Relaxed structures from a DFT study of the reaction N-H* + AlMe2(OiPr) → N-AlMe(OiPr)* + CH4 (first ligand exchange) on α-cristobalite SiO2(101) with 4.9 NH2 per nm²

They can include metastable forms and reference structures, such as a clean host or a free molecule. Learned potentials proposed many of the starting structures, and made any amorphous part.

A slab (AlC5H37N8O57Si32), relaxed in r2SCAN+rVV10 with the first 40 atoms held:
140
Lattice="12.8567 0 0 -2.0524 12.6918 0 0 0 25" pbc="T T F"
H 7.08 2.814 6
H 3.353 5.987 6
H -0.375 9.16 6
H 8.755 12.333 6
H 1.73 0.184 6.474
H 10.859 3.357 6.474
H 7.132 6.53 6.474
H 3.405 9.703 6.474
O 5.86 1.102 7.332
O 2.133 4.275 7.332
O 11.262 7.448 7.332
O 7.535 10.621 7.332
Si 6.589 2.542 7.355
Si 2.862 5.715 7.355
Si -0.866 8.888 7.355
Si 8.264 12.061 7.355
Si 2.254 0.295 7.843
O 9.267 0.518 7.774
Si 11.383 3.467 7.843
O 5.539 3.691 7.774
Si 7.656 6.64 7.843
O 1.812 6.864 7.774
Si 3.929 9.813 7.843
O 10.941 10.037 7.774
O 0 2.816 7.898
O 9.129 5.989 7.898
O 5.402 9.162 7.898
O 1.675 12.335 7.898
Si 5.232 0.017 8.345
O 2.383 1.84 8.29
Si 1.505 3.19 8.345
O 11.512 5.013 8.29
Si 10.634 6.363 8.345
O 7.785 8.186 8.29
Si 6.907 9.536 8.345
O 4.058 11.358 8.29
O 7.806 2.577 8.414
O 4.078 5.75 8.414
O 0.351 8.923 8.414
O 9.481 12.096 8.414
Si 9.102 1.716 8.844
Si 5.382 4.896 8.846
O 10.404 2.674 8.867
O 6.682 5.851 8.863
Si 1.648 8.066 8.851
O 2.954 9.018 8.865
Si 10.777 11.24 8.854
O -0.772 12.189 8.864
O 5.253 0.643 9.832
O 1.54 3.807 9.839
O 10.664 7 9.824
O 6.941 10.167 9.826
O 8.874 1.109 10.321
O 5.224 4.328 10.348
O 1.438 7.501 10.35
O 10.562 10.694 10.36
Si 4.643 0.413 11.304
O 0.144 2.104 11.259
Si 0.897 3.533 11.294
O 9.238 5.391 11.328
Si 10.045 6.801 11.293
O 5.495 8.566 11.329
Si 6.313 9.962 11.293
O 1.799 11.695 11.337
O -0.139 4.729 11.636
O 9.037 8.013 11.619
O 5.312 11.187 11.608
O 3.644 1.628 11.664
Si 9.438 1.306 11.822
Si 5.713 4.552 11.872
Si 1.972 7.668 11.868
Si -1.74 10.864 11.872
O 10.902 0.659 11.967
O 3.448 7.031 12.012
O -0.276 10.199 11.987
O 9.589 2.886 12.141
O 7.184 3.917 12.119
Si 8.743 4.235 12.337
O 5.834 6.108 12.281
O 2.08 9.218 12.32
O -1.605 12.416 12.318
O 5.824 0.438 12.406
Si 12.411 1.08 12.381
O 2.051 3.556 12.434
O 11.243 6.795 12.376
Si 4.964 7.472 12.397
O 7.497 9.969 12.392
Si 1.242 10.602 12.398
Si 3.413 2.761 12.8
O 4.662 3.792 12.824
Si -0.327 5.878 12.763
O 0.958 6.865 12.846
Si 8.815 9.115 12.798
Si 5.096 12.278 12.792
O 8.428 0.581 12.851
O 10.111 10.087 12.877
N 12.446 1.823 13.916
N 9.106 4.733 13.988
N 5.191 8.124 13.954
N 1.447 11.261 13.96
H 10.136 4.865 14.063
H 5.027 9.12 14.086
H 1.145 12.222 14.099
N -0.682 5.071 14.224
H 8.721 5.66 14.197
N 3.222 2.029 14.338
H -0.407 4.091 14.272
N 8.572 8.333 14.293
N 4.864 11.5 14.289
H 11.559 1.91 14.421
H 0.314 1.507 14.546
H 8.238 12.404 14.48
H 6.664 2.323 14.576
H 7.599 8.233 14.562
H 3.895 11.431 14.583
H 1.155 10.698 14.745
H 4.099 1.857 14.819
H 4.85 7.605 14.75
H 2.614 2.532 14.971
H -0.561 5.527 15.115
H 9.141 8.598 15.082
H 5.466 11.741 15.061
H 6.133 3.822 15.325
O 9.828 2.193 15.393
C 6.826 2.981 15.438
Al 8.71 3.56 15.584
C 8.271 12.514 15.564
H 8.41 0.753 15.756
H 9.31 12.668 15.867
C 9.454 0.981 16.031
H 7.928 11.578 16.013
H 6.508 2.431 16.332
H 8.583 5.76 16.946
C 9.178 4.84 17.015
H 10.23 5.145 16.965
C 9.517 1.125 17.548
H 10.532 1.394 17.852
H 8.843 1.909 17.899
H 9.239 0.193 18.046
H 9.02 4.448 18.024

A slab (AlC5H37N8O57Si32), relaxed in r2SCAN+rVV10 with the first 40 atoms held:
140
Lattice="12.8567 0 0 -2.0524 12.6918 0 0 0 25" pbc="T T F"
H 7.08 2.814 6
H 3.353 5.987 6
H -0.375 9.16 6
H 8.755 12.333 6
H 1.73 0.184 6.474
H 10.859 3.357 6.474
H 7.132 6.53 6.474
H 3.405 9.703 6.474
O 5.86 1.102 7.332
O 2.133 4.275 7.332
O 11.262 7.448 7.332
O 7.535 10.621 7.332
Si 6.589 2.542 7.355
Si 2.862 5.715 7.355
Si -0.866 8.888 7.355
Si 8.264 12.061 7.355
Si 2.254 0.295 7.843
O 9.267 0.518 7.774
Si 11.383 3.467 7.843
O 5.539 3.691 7.774
Si 7.656 6.64 7.843
O 1.812 6.864 7.774
Si 3.929 9.813 7.843
O 10.941 10.037 7.774
O 0 2.816 7.898
O 9.129 5.989 7.898
O 5.402 9.162 7.898
O 1.675 12.335 7.898
Si 5.232 0.017 8.345
O 2.383 1.84 8.29
Si 1.505 3.19 8.345
O 11.512 5.013 8.29
Si 10.634 6.363 8.345
O 7.785 8.186 8.29
Si 6.907 9.536 8.345
O 4.058 11.358 8.29
O 7.806 2.577 8.414
O 4.078 5.75 8.414
O 0.351 8.923 8.414
O 9.481 12.096 8.414
Si 9.102 1.718 8.85
Si 1.65 8.067 8.85
O 10.408 2.67 8.865
Si 5.378 4.892 8.853
O 6.682 5.847 8.866
O 2.955 9.02 8.864
Si 10.779 11.239 8.85
O -0.774 12.194 8.865
O 5.274 0.655 9.823
O 1.485 3.809 9.843
O 10.695 7.009 9.814
O 6.943 10.166 9.828
O 8.877 1.141 10.341
O 1.456 7.497 10.346
O 10.581 10.663 10.346
O 5.189 4.33 10.357
Si 4.669 0.415 11.294
Si 0.93 3.563 11.34
O 9.38 5.262 11.259
Si 10.074 6.72 11.265
O 5.546 8.522 11.326
Si 6.327 9.937 11.296
O 1.827 11.695 11.307
O 0.17 2.134 11.387
O 3.654 1.621 11.641
O 8.986 7.876 11.582
O 5.32 11.141 11.647
Si 9.465 1.299 11.839
O -0.091 4.737 11.784
O 10.931 0.636 11.922
Si 5.742 4.506 11.869
Si 2.006 7.681 11.857
Si -1.712 10.795 11.858
O 7.224 3.885 12.016
O 3.475 7.029 12.007
O -0.231 10.178 11.979
O 9.602 2.854 12.264
O 5.84 6.057 12.312
O 2.138 9.234 12.288
O -1.632 12.335 12.345
O 5.861 0.433 12.385
Si 12.432 1.024 12.408
O 2.154 3.603 12.393
Si 8.763 4.238 12.358
O 11.242 6.816 12.371
Si 4.995 7.437 12.398
O 7.538 9.941 12.379
Si 1.286 10.61 12.383
Si 8.827 9.027 12.704
Si 3.459 2.737 12.805
Si -0.321 5.953 12.837
O 0.99 6.909 12.847
O 10.148 9.939 12.813
Si 5.116 12.265 12.807
O 8.476 0.531 12.865
O 4.763 3.699 12.875
N 8.885 4.992 13.894
N 5.254 8.109 13.949
N 1.511 11.286 13.929
N 12.569 1.635 13.998
H 1.33 12.28 14.047
H 8.722 7.204 14.126
H 5.027 9.092 14.082
H 12.127 2.53 14.172
N 8.49 8.205 14.224
N 3.209 1.998 14.318
H 9.826 5 14.283
H 7.464 8.21 14.335
N 4.874 11.522 14.318
N -0.739 5.379 14.387
H 2.245 1.901 14.614
H 8.242 4.667 14.604
H 3.905 11.424 14.601
H 12.327 0.991 14.742
H 1.165 10.773 14.727
H 4.955 7.581 14.757
H -0.022 4.929 14.939
H 0.191 8.542 14.888
H 11.644 6.089 14.951
H 3.818 2.213 15.09
H 5.469 11.764 15.094
H 10.413 11.032 15.302
H 8.665 11.191 15.367
H -0.455 9.89 15.846
O 10.753 7.758 15.892
C 0.013 8.903 15.904
C 9.527 10.73 15.869
Al 9.299 8.761 15.969
H 0.975 8.993 16.419
C -0.924 7.951 16.639
H -0.413 6.978 16.726
H 9.591 11.195 16.859
H 6.973 8.621 17.1
H 7.755 7.044 17.152
C 7.938 8.121 17.247
H 11.173 9.427 18.028
C -1.217 8.437 18.053
H 8.216 8.295 18.292
H 10.962 7.749 18.56
H -0.299 8.515 18.641

A slab (AlC5H37N8O57Si32), relaxed in r2SCAN+rVV10 with the first 40 atoms held:
140
Lattice="12.8567 0 0 -2.0524 12.6918 0 0 0 25" pbc="T T F"
H 7.08 2.814 6
H 3.353 5.987 6
H -0.375 9.16 6
H 8.755 12.333 6
H 1.73 0.184 6.474
H 10.859 3.357 6.474
H 7.132 6.53 6.474
H 3.405 9.703 6.474
O 5.86 1.102 7.332
O 2.133 4.275 7.332
O 11.262 7.448 7.332
O 7.535 10.621 7.332
Si 6.589 2.542 7.355
Si 2.862 5.715 7.355
Si -0.866 8.888 7.355
Si 8.264 12.061 7.355
Si 2.254 0.295 7.843
O 9.267 0.518 7.774
Si 11.383 3.467 7.843
O 5.539 3.691 7.774
Si 7.656 6.64 7.843
O 1.812 6.864 7.774
Si 3.929 9.813 7.843
O 10.941 10.037 7.774
O 0 2.816 7.898
O 9.129 5.989 7.898
O 5.402 9.162 7.898
O 1.675 12.335 7.898
Si 5.232 0.017 8.345
O 2.383 1.84 8.29
Si 1.505 3.19 8.345
O 11.512 5.013 8.29
Si 10.634 6.363 8.345
O 7.785 8.186 8.29
Si 6.907 9.536 8.345
O 4.058 11.358 8.29
O 7.806 2.577 8.414
O 4.078 5.75 8.414
O 0.351 8.923 8.414
O 9.481 12.096 8.414
Si 5.377 4.893 8.848
Si 1.65 8.068 8.847
Si 9.101 1.719 8.85
O 10.409 2.671 8.867
O 6.682 5.846 8.864
O 2.954 9.02 8.865
Si 10.777 11.238 8.853
O -0.773 12.189 8.865
O 5.248 0.643 9.833
O 1.58 3.812 9.831
O 10.673 6.977 9.838
O 6.939 10.165 9.827
O 8.878 1.154 10.347
O 5.174 4.318 10.34
O 1.441 7.504 10.345
O 10.558 10.676 10.352
Si 4.662 0.402 11.314
O 0.226 2.079 11.257
Si 0.951 3.52 11.279
O 9.253 5.335 11.318
Si 10.047 6.742 11.303
O 5.545 8.523 11.334
Si 6.335 9.933 11.3
O 1.832 11.674 11.342
O -0.106 4.705 11.599
O 5.321 11.141 11.643
O 3.65 1.597 11.703
O 9.051 7.956 11.654
Si 9.441 1.324 11.852
Si 5.723 4.504 11.851
Si 2.003 7.659 11.853
Si -1.728 10.836 11.859
O 10.917 0.68 11.954
O 7.187 3.842 11.998
O 3.472 7.015 11.973
O -0.256 10.185 11.954
O 9.553 2.872 12.299
O 5.848 6.057 12.273
O 2.096 9.2 12.332
O -1.615 12.386 12.308
O 5.861 0.427 12.396
Si 12.434 1.07 12.353
O 2.082 3.571 12.434
Si 8.707 4.251 12.394
O 11.242 6.714 12.408
Si 4.991 7.428 12.393
O 7.534 9.948 12.383
Si 1.255 10.585 12.393
Si -0.285 5.855 12.714
Si 3.427 2.743 12.832
O 4.704 3.74 12.843
O 0.98 6.842 12.814
Si 8.838 9.084 12.808
Si 5.117 12.255 12.807
O 8.47 0.53 12.876
O 10.144 10.042 12.873
N 12.404 1.865 13.863
N 8.944 4.919 13.946
N 5.189 8.065 13.96
N 1.428 11.243 13.96
H -0.543 3.998 14.051
H 8.74 5.907 14.075
H 5.027 9.061 14.082
H 1.072 12.185 14.096
N -0.486 5.012 14.254
N 8.587 8.34 14.319
N 4.865 11.517 14.32
H 0.391 2.04 14.399
N 3.132 2.058 14.36
H 11.679 1.581 14.506
H 2.971 5.546 14.481
H 11.439 5.233 14.616
H 7.613 8.217 14.579
H 3.898 11.413 14.602
H 8.611 4.397 14.745
H 4.745 7.553 14.713
H 1.145 10.663 14.738
H 3.936 1.771 14.9
H 2.49 2.587 14.952
H 9.145 8.626 15.108
H 5.461 11.746 15.098
H 2.416 7.039 15.237
C 2.511 5.958 15.385
Al 0.782 5.125 15.837
O 0.961 3.378 16.075
H 1.192 0.752 16.191
H 3.22 5.803 16.209
H -0.703 7.06 16.639
C 0.886 1.231 17.124
C -0.367 6.121 17.099
H 12.65 1.243 17.164
H 2.523 2.608 17.172
C 1.419 2.655 17.2
H 11.584 5.572 17.383
H 1.254 0.628 17.957
H 0.132 6.401 18.03
C 1.022 3.318 18.511
H -0.064 3.41 18.574
H 1.452 4.318 18.593
H 1.372 2.728 19.361

A slab (AlC5H37N8O57Si32), relaxed in r2SCAN+rVV10 with the first 40 atoms held:
140
Lattice="12.8567 0 0 -2.0524 12.6918 0 0 0 25" pbc="T T F"
H 7.08 2.814 6
H 3.353 5.987 6
H -0.375 9.16 6
H 8.755 12.333 6
H 1.73 0.184 6.474
H 10.859 3.357 6.474
H 7.132 6.53 6.474
H 3.405 9.703 6.474
O 5.86 1.102 7.332
O 2.133 4.275 7.332
O 11.262 7.448 7.332
O 7.535 10.621 7.332
Si 6.589 2.542 7.355
Si 2.862 5.715 7.355
Si -0.866 8.888 7.355
Si 8.264 12.061 7.355
Si 2.254 0.294 7.843
O 9.266 0.518 7.774
Si 11.383 3.467 7.843
O 5.539 3.691 7.774
Si 7.656 6.64 7.843
O 1.812 6.864 7.774
Si 3.929 9.813 7.843
O 10.942 10.037 7.774
O 0 2.816 7.898
O 9.129 5.989 7.898
O 5.402 9.162 7.898
O 1.675 12.335 7.898
Si 5.232 0.017 8.345
O 2.383 1.84 8.29
Si 1.505 3.19 8.345
O 11.512 5.013 8.29
Si 10.634 6.363 8.345
O 7.785 8.186 8.29
Si 6.907 9.536 8.345
O 4.058 11.358 8.29
O 7.806 2.577 8.414
O 4.078 5.75 8.414
O 0.351 8.923 8.414
O 9.48 12.096 8.414
Si 1.65 8.066 8.849
Si 10.776 11.237 8.85
Si 9.105 1.719 8.853
O 10.409 2.674 8.866
Si 5.377 4.894 8.85
O 6.682 5.847 8.864
O 2.953 9.021 8.865
O -0.774 12.189 8.865
O 5.213 0.635 9.843
O 1.564 3.837 9.814
O 10.67 6.993 9.828
O 6.949 10.172 9.824
O 5.184 4.324 10.347
O 1.45 7.488 10.343
O 10.553 10.661 10.341
O 8.918 1.156 10.358
Si 4.659 0.393 11.341
O 0.254 2.088 11.261
Si 0.945 3.548 11.266
O 9.273 5.35 11.326
Si 10.055 6.765 11.296
O 5.554 8.526 11.314
Si 6.345 9.936 11.297
O 1.844 11.658 11.392
O -0.144 4.701 11.587
O 9.049 7.969 11.649
O 5.332 11.144 11.641
O 3.64 1.57 11.782
Si -1.713 10.818 11.839
Si 9.472 1.333 11.868
Si 5.737 4.509 11.857
Si 2.019 7.622 11.852
O -0.247 10.155 11.922
O 10.954 0.712 12.015
O 7.205 3.855 12.007
O 3.499 7.001 11.971
O 9.571 2.885 12.309
O 5.87 6.062 12.286
O 2.102 9.163 12.335
O -1.576 12.372 12.266
O 5.884 0.434 12.394
Si 12.493 1.065 12.36
O 2.116 3.648 12.37
Si 8.726 4.263 12.397
O 11.267 6.769 12.379
Si 5.013 7.435 12.384
O 7.538 9.954 12.386
Si 1.254 10.541 12.408
Si -0.299 5.858 12.704
Si 3.409 2.785 12.837
O 4.72 3.74 12.849
O 1.021 6.77 12.809
Si 8.846 9.094 12.809
Si 5.136 12.259 12.807
O 8.493 0.529 12.876
O 10.155 10.049 12.866
N -0.243 1.817 13.897
N 5.227 8.102 13.935
N 8.987 4.931 13.95
N 1.394 11.138 14.003
H -0.386 4.049 14.144
H 8.752 5.911 14.089
H 5.038 9.092 14.061
N -0.623 5.049 14.233
H 0.941 12.025 14.19
H 0.697 1.823 14.288
N 8.605 8.353 14.321
N 4.885 11.521 14.319
N 2.99 2.208 14.386
H 11.209 5.048 14.351
H 11.967 1.494 14.604
H 7.638 8.258 14.61
H 3.922 11.424 14.618
H 4.886 7.579 14.729
H 1.166 10.482 14.74
H 8.697 4.395 14.757
H 3.707 1.755 14.935
H 2.521 2.92 14.952
H 3.978 5.352 14.997
H 9.206 8.592 15.093
H 5.497 11.731 15.091
H 1.366 7.856 15.252
H -0.373 8.077 15.381
O 1.632 4.588 15.903
C 0.49 7.585 15.85
Al 0.201 5.625 15.967
C 3.77 5.691 16.015
H 3.322 6.687 15.967
H 4.713 5.752 16.567
C 2.792 4.736 16.691
H 3.281 3.751 16.764
H 0.606 8.042 16.839
H 10.723 5.565 17.082
H 11.472 3.976 17.197
C 11.677 5.051 17.255
C 2.463 5.185 18.11
H 2.026 6.189 18.103
H 11.949 5.257 18.295
H 1.747 4.501 18.569
H 3.361 5.217 18.732

A slab (AlC4H33N8O57Si32), relaxed in r2SCAN+rVV10 with the first 40 atoms held:
135
Lattice="12.8567 0 0 -2.0524 12.6918 0 0 0 25" pbc="T T F"
H 7.08 2.814 6
H 3.353 5.987 6
H -0.375 9.16 6
H 8.755 12.333 6
H 1.73 0.184 6.474
H 10.859 3.357 6.474
H 7.132 6.53 6.474
H 3.405 9.703 6.474
O 5.86 1.102 7.332
O 2.133 4.275 7.332
O 11.262 7.448 7.332
O 7.535 10.621 7.332
Si 6.589 2.542 7.355
Si 2.862 5.715 7.355
Si -0.866 8.888 7.355
Si 8.264 12.061 7.355
Si 2.254 0.295 7.843
O 9.267 0.518 7.774
Si 11.383 3.467 7.843
O 5.539 3.691 7.774
Si 7.656 6.64 7.843
O 1.812 6.864 7.774
Si 3.929 9.813 7.843
O 10.941 10.037 7.774
O 0 2.816 7.898
O 9.129 5.989 7.898
O 5.402 9.162 7.898
O 1.675 12.335 7.898
Si 5.232 0.017 8.345
O 2.383 1.84 8.29
Si 1.505 3.19 8.345
O 11.512 5.013 8.29
Si 10.634 6.363 8.345
O 7.785 8.186 8.29
Si 6.907 9.536 8.345
O 4.058 11.358 8.29
O 7.806 2.577 8.414
O 4.078 5.75 8.414
O 0.351 8.923 8.414
O 9.481 12.096 8.414
Si 9.104 1.722 8.85
O 10.409 2.674 8.867
Si 5.377 4.894 8.852
O 6.684 5.844 8.865
Si 1.647 8.065 8.852
O 2.953 9.017 8.864
Si 10.778 11.237 8.853
O -0.775 12.192 8.865
O 5.247 0.647 9.828
O 1.552 3.806 9.828
O 10.699 6.996 9.823
O 6.928 10.163 9.829
O 1.426 7.5 10.346
O 10.566 10.671 10.35
O 8.881 1.197 10.363
O 5.195 4.341 10.364
Si 4.627 0.44 11.301
Si 0.911 3.618 11.29
O 9.254 5.387 11.302
Si 10.057 6.809 11.279
O 5.486 8.565 11.343
Si 6.302 9.963 11.299
O 0.111 2.21 11.351
O 1.781 11.724 11.355
O 3.623 1.663 11.626
O -0.08 4.857 11.563
O 9.053 8.028 11.565
O 5.314 11.2 11.615
Si 9.437 1.355 11.872
Si 5.691 4.55 11.888
Si 1.956 7.678 11.864
Si 11.101 10.842 11.869
O 10.904 0.711 11.989
O 3.428 7.026 11.999
O -0.283 10.203 12.011
O 7.177 3.928 12.095
O 9.556 2.922 12.321
Si 8.72 4.297 12.35
O 5.799 6.102 12.321
O 2.085 9.236 12.284
O -1.641 12.404 12.286
O 5.824 0.468 12.387
Si 12.432 1.091 12.393
O 2.089 3.635 12.399
O 11.192 6.774 12.423
Si 4.932 7.478 12.408
O 7.485 9.965 12.396
Si 1.239 10.612 12.405
Si 3.403 2.77 12.797
Si -0.334 5.901 12.793
Si 8.793 9.087 12.785
Si 5.086 12.299 12.792
O 8.429 0.593 12.881
O 4.697 3.749 12.881
O 0.943 6.911 12.863
O 10.09 10.067 12.867
H 8.614 6.029 13.915
N -0.223 1.714 13.972
N 8.921 5.042 13.961
N 5.112 8.147 13.964
N 1.464 11.249 13.972
H 12.276 2.655 14.114
H 4.967 9.148 14.07
H 1.281 12.24 14.108
N -0.681 5.107 14.231
N 8.462 8.276 14.224
N 3.157 2.011 14.302
N 4.836 11.534 14.292
H 2.183 1.893 14.561
H 8.267 4.596 14.606
H 7.511 8.297 14.565
H 3.865 11.435 14.566
H 12.329 1.128 14.739
H 0.105 4.651 14.678
H 4.715 7.655 14.751
H 1.095 10.72 14.75
H 9.14 7.895 14.883
H -0.533 8.102 14.94
H 3.717 2.287 15.092
Al 10.586 5.118 15.144
H 5.423 11.773 15.075
H 11.048 9.212 15.46
H 10.113 2.642 15.687
O 10.227 6.682 15.834
C -1.049 8.509 15.811
C 10.366 3.529 16.279
H -0.325 9.058 16.421
C 11.162 7.396 16.628
H 11.277 3.279 16.834
H 9.575 3.647 17.027
H -0.894 6.715 16.965
H 9.657 8.627 17.545
C 10.45 7.942 17.855
H 9.996 7.129 18.424
H 11.14 8.482 18.506

A slab (AlC4H33N8O57Si32), relaxed in r2SCAN+rVV10 with the first 40 atoms held:
135
Lattice="12.8567 0 0 -2.0524 12.6918 0 0 0 25" pbc="T T F"
H 7.08 2.814 6
H 3.353 5.987 6
H -0.375 9.16 6
H 8.755 12.333 6
H 1.73 0.184 6.474
H 10.859 3.357 6.474
H 7.132 6.53 6.474
H 3.405 9.703 6.474
O 5.86 1.102 7.332
O 2.133 4.275 7.332
O 11.262 7.448 7.332
O 7.535 10.621 7.332
Si 6.589 2.542 7.355
Si 2.862 5.715 7.355
Si -0.866 8.888 7.355
Si 8.264 12.061 7.355
Si 2.254 0.295 7.843
O 9.267 0.518 7.774
Si 11.383 3.467 7.843
O 5.539 3.691 7.774
Si 7.656 6.64 7.843
O 1.812 6.864 7.774
Si 3.929 9.813 7.843
O 10.941 10.037 7.774
O 0 2.816 7.898
O 9.129 5.989 7.898
O 5.402 9.162 7.898
O 1.675 12.335 7.898
Si 5.232 0.017 8.345
O 2.383 1.84 8.29
Si 1.505 3.19 8.345
O 11.512 5.013 8.29
Si 10.634 6.363 8.345
O 7.785 8.186 8.29
Si 6.907 9.536 8.345
O 4.058 11.358 8.29
O 7.806 2.577 8.414
O 4.078 5.75 8.414
O 0.351 8.923 8.414
O 9.481 12.096 8.414
Si 9.105 1.721 8.849
Si 10.778 11.237 8.848
O 10.407 2.676 8.866
Si 5.377 4.894 8.851
O 6.683 5.845 8.866
Si 1.648 8.065 8.855
O 2.953 9.018 8.863
O -0.775 12.192 8.865
O 5.252 0.654 9.826
O 1.526 3.798 9.833
O 10.703 7.02 9.813
O 6.923 10.162 9.831
O 10.566 10.649 10.337
O 8.901 1.171 10.355
O 5.19 4.338 10.359
O 1.441 7.505 10.354
Si 4.628 0.454 11.297
Si 0.896 3.64 11.309
O 9.244 5.407 11.255
Si 10.049 6.824 11.261
Si 6.297 9.973 11.302
O 1.782 11.737 11.344
O 0.082 2.244 11.409
O 5.47 8.582 11.354
O 9.028 8.037 11.549
O 3.626 1.678 11.622
O -0.076 4.894 11.579
O 5.322 11.217 11.628
Si -1.734 10.85 11.842
Si 9.452 1.369 11.862
Si 5.694 4.551 11.879
Si 1.948 7.689 11.882
O 10.911 0.722 12.028
O 3.42 7.037 12.047
O -0.27 10.199 11.997
O 7.181 3.933 12.079
O 9.568 2.947 12.248
O -1.605 12.415 12.216
Si 8.727 4.313 12.309
O 5.803 6.108 12.298
O 2.098 9.251 12.286
O 5.822 0.48 12.387
Si 12.447 1.084 12.426
O 2.098 3.66 12.393
O 11.17 6.806 12.417
Si 4.937 7.48 12.416
O 7.488 9.967 12.397
Si 1.248 10.625 12.396
Si 3.403 2.786 12.792
Si -0.363 5.93 12.814
Si 8.816 9.111 12.754
Si 5.092 12.327 12.794
O 8.426 0.631 12.874
O 4.706 3.755 12.881
O 0.914 6.947 12.875
O 10.105 10.09 12.857
N 8.952 5.053 13.912
H 8.785 6.074 13.881
N -0.163 1.548 14.049
N 5.183 8.129 13.975
N 1.466 11.277 13.957
H 5.029 9.127 14.097
H 1.283 12.268 14.091
N -0.718 5.142 14.249
N 8.567 8.258 14.216
N 3.147 2.026 14.297
N 4.867 11.577 14.307
H 12.011 2.189 14.461
H 8.227 4.695 14.534
H 7.597 8.231 14.519
H 2.17 1.959 14.565
H 0.048 4.569 14.59
H 3.898 11.465 14.586
H -0.092 0.749 14.668
H 4.801 7.628 14.764
H 1.132 10.748 14.75
H 9.186 8.413 14.997
H 3.726 2.287 15.08
H 7.99 2.297 15.077
Al 10.57 4.798 15.128
H 5.444 11.865 15.082
H 9.892 0.522 15.222
O 10.52 3.084 15.454
C 8.241 2.563 16.109
C 10.083 0.87 16.241
H 7.962 3.603 16.301
C 9.731 2.347 16.359
H 11.137 0.709 16.47
H 10.461 6.978 16.491
C 10.081 5.961 16.637
H 7.636 1.945 16.777
H 9.004 6.049 16.818
H 9.491 0.271 16.938
H 9.953 2.674 17.388
H 10.522 5.608 17.576

A slab (AlC4H33N8O57Si32), relaxed in r2SCAN+rVV10 with the first 40 atoms held:
135
Lattice="12.8567 0 0 -2.0524 12.6918 0 0 0 25" pbc="T T F"
H 7.08 2.814 6
H 3.353 5.987 6
H -0.375 9.16 6
H 8.755 12.333 6
H 1.73 0.184 6.474
H 10.859 3.357 6.474
H 7.132 6.53 6.474
H 3.405 9.703 6.474
O 5.86 1.102 7.332
O 2.133 4.275 7.332
O 11.262 7.448 7.332
O 7.535 10.621 7.332
Si 6.589 2.542 7.355
Si 2.862 5.715 7.355
Si -0.866 8.888 7.355
Si 8.264 12.061 7.355
Si 2.254 0.295 7.843
O 9.267 0.518 7.774
Si 11.383 3.467 7.843
O 5.539 3.691 7.774
Si 7.656 6.64 7.843
O 1.812 6.864 7.774
Si 3.929 9.813 7.843
O 10.941 10.037 7.774
O 0 2.816 7.898
O 9.129 5.989 7.898
O 5.402 9.162 7.898
O 1.675 12.335 7.898
Si 5.232 0.017 8.345
O 2.383 1.84 8.29
Si 1.505 3.19 8.345
O 11.512 5.013 8.29
Si 10.634 6.363 8.345
O 7.785 8.186 8.29
Si 6.907 9.536 8.345
O 4.058 11.358 8.29
O 7.806 2.577 8.414
O 4.078 5.75 8.414
O 0.351 8.923 8.414
O 9.481 12.096 8.414
Si 9.105 1.721 8.849
Si 10.778 11.237 8.849
O 10.407 2.676 8.866
Si 5.377 4.894 8.85
O 6.683 5.845 8.865
Si 1.648 8.065 8.854
O 2.954 9.018 8.863
O -0.775 12.191 8.865
O 5.252 0.653 9.826
O 1.531 3.793 9.835
O 10.699 7.01 9.817
O 6.928 10.163 9.83
O 10.564 10.657 10.341
O 8.897 1.176 10.357
O 5.189 4.338 10.359
O 1.438 7.505 10.351
Si 4.627 0.45 11.297
Si 0.897 3.635 11.307
O 9.254 5.399 11.283
Si 10.055 6.818 11.272
O 5.48 8.573 11.346
Si 6.3 9.968 11.299
O 1.776 11.736 11.339
O 0.078 2.241 11.408
O 3.627 1.676 11.622
O -0.069 4.895 11.569
O 9.033 8.031 11.554
O 5.32 11.209 11.62
Si -1.738 10.851 11.848
Si 9.446 1.36 11.866
Si 5.693 4.549 11.879
Si 1.953 7.689 11.875
O 10.908 0.715 12.025
O 3.424 7.036 12.03
O -0.272 10.199 11.997
O 7.179 3.928 12.077
O -1.609 12.415 12.234
O 9.561 2.934 12.276
Si 8.722 4.302 12.327
O 5.804 6.104 12.304
O 2.1 9.252 12.28
O 5.818 0.468 12.39
Si 12.441 1.085 12.431
O 2.094 3.652 12.397
O 11.182 6.808 12.422
Si 4.938 7.477 12.41
O 7.488 9.963 12.397
Si 1.246 10.623 12.393
Si 3.401 2.782 12.794
Si -0.349 5.926 12.809
Si 8.814 9.106 12.758
Si 5.087 12.313 12.792
O 8.423 0.614 12.872
O 4.703 3.753 12.878
O 0.924 6.946 12.872
O 10.103 10.087 12.859
N 8.934 5.035 13.936
H 8.739 6.051 13.909
N 5.167 8.134 13.969
N 1.464 11.274 13.956
N -0.186 1.568 14.051
H 5.007 9.133 14.08
H 1.268 12.262 14.091
N -0.696 5.126 14.236
N 8.555 8.255 14.218
N 3.149 2.025 14.3
N 4.856 11.555 14.299
H 11.993 2.222 14.45
H 0.045 4.501 14.538
H 7.59 8.25 14.534
H 2.178 1.978 14.592
H 8.223 4.658 14.565
H 3.892 11.464 14.597
H -0.115 0.786 14.69
H 1.134 10.74 14.746
H 4.767 7.639 14.753
H 10.15 0.525 15.041
H 9.192 8.368 14.992
H 3.757 2.25 15.071
Al 10.588 4.843 15.124
H 5.468 11.787 15.065
H 8.606 2.41 15.29
O 10.526 3.139 15.494
C 9.9 0.894 16.036
C 9.466 2.351 15.985
H 10.621 7.103 16.332
H 9.105 0.269 16.45
C 10.162 6.133 16.549
H 10.777 0.796 16.682
H 9.094 6.311 16.716
H 8.671 3.867 17.329
C 9.012 2.831 17.359
H 10.576 5.811 17.51
H 8.197 2.212 17.742
H 9.848 2.776 18.06
